Relaxed crystal structures

SmPtGe2 (Immm), relaxed in r2SCAN:
{"group": "Immm", "cell": {"a": 4.385, "b": 8.757, "c": 16.499}, "sites": [["Sm", "4g", 0, 0.2405, 0], ["Sm", "4i", 0, 0, 0.2019], ["Pt", "8l", 0, 0.2467, 0.3509], ["Ge", "4i", 0, 0, 0.4268], ["Ge", "4j", 0.5, 0, 0.0741], ["Ge", "8l", 0, 0.3495, 0.1999]]}

TbPtGe2 (Immm), relaxed in r2SCAN:
{"group": "Immm", "cell": {"a": 4.328, "b": 8.702, "c": 16.428}, "sites": [["Tb", "4g", 0, 0.2382, 0], ["Tb", "4i", 0, 0, 0.2011], ["Pt", "8l", 0, 0.2474, 0.3517], ["Ge", "4i", 0, 0, 0.4273], ["Ge", "4j", 0.5, 0, 0.074], ["Ge", "8l", 0, 0.3495, 0.2011]]}
